Relaxed surfaces of Li4Ca4Si2S5 (R-3m)

Miller indices refer to the conventional cell with roughly a = 4.0 Å, c = 64.4 Å. A slab's termination, or an adsorbate's site, needn't be the most stable one. Unless it was free, the lattice is the bulk crystal's, which may come from another functional.

A (0001) slab (4 Ca, 4 Li, 5 S and 2 Si atoms), relaxed in r2SCAN with the first 6 atoms held:
15
Lattice="3.981 0 0 -1.9905 3.4477 0 0 0 34.7734" pbc="T T F"
Ca 0 0 13.307
S 1.991 1.149 14.964
Ca 0 2.298 16.605
Si 0 0 18.622
Si 1.991 1.149 19.446
Ca 0 2.298 21.463
Li 0 0 7.644
S 1.991 1.149 8.318
Li 0 2.298 9.182
Li 1.991 1.149 10.797
S 0 2.298 11.642
S 0 0 23.103
Ca 1.991 1.149 24.759
S 0 2.298 26.45
Li 0 0 27.155

A (0 1 -1 11) slab (16 Ca, 16 Li, 20 S and 8 Si atoms), relaxed in r2SCAN:
60
Lattice="3.981 0 0 1.9905 24.8451 0 0 0 26.4324" pbc="T T F"
Li 1.991 0.584 7.638
S 1.991 24.146 8.042
Li 3.981 4.117 8.23
Ca 3.981 22.139 8.311
Si 1.991 15.705 8.43
S 1.991 20.118 8.375
Ca 3.981 18.138 8.609
S 1.991 2.819 8.673
S 3.981 10.419 9.038
Ca 1.991 12.412 9.1
Li 3.981 1.499 9.291
S 3.981 6.345 9.312
Ca 1.991 8.379 9.264
Si 3.981 14.797 9.304
Li 1.991 5.004 9.921
Li 1.991 23.757 10.466
Li 1.991 2.359 11.092
S 3.981 22.424 11.078
Ca 1.991 20.39 11.225
S 3.981 18.379 11.401
Si 3.981 14.049 11.551
Ca 1.991 16.369 11.556
S 3.981 1.038 11.71
Ca 3.981 10.529 11.873
S 1.991 8.535 12.043
Si 1.991 12.82 12.058
Ca 3.981 6.505 12.181
Li 3.981 24.58 12.306
S 1.991 4.494 12.351
Li 3.981 3.168 12.936
Li 3.981 21.963 13.496
Li 3.981 0.552 14.127
S 1.991 20.637 14.081
Ca 3.981 18.626 14.251
Si 1.991 12.311 14.374
S 1.991 16.596 14.39
Ca 3.981 14.602 14.559
S 3.981 24.093 14.722
Ca 1.991 8.762 14.876
Si 3.981 11.083 14.882
S 3.981 6.752 15.031
Ca 1.991 4.741 15.208
Li 1.991 22.773 15.341
S 3.981 2.708 15.355
Li 1.991 1.374 15.967
Li 1.991 20.128 16.512
Si 3.981 10.335 17.129
S 3.981 18.787 17.12
Li 3.981 23.632 17.141
Ca 1.991 16.753 17.168
Ca 1.991 12.719 17.332
S 3.981 14.712 17.394
Ca 3.981 6.993 17.824
S 1.991 22.313 17.759
Si 1.991 9.427 18.003
Ca 3.981 2.993 18.122
S 1.991 5.014 18.057
Li 3.981 21.014 18.202
S 1.991 0.985 18.391
Li 1.991 24.548 18.794
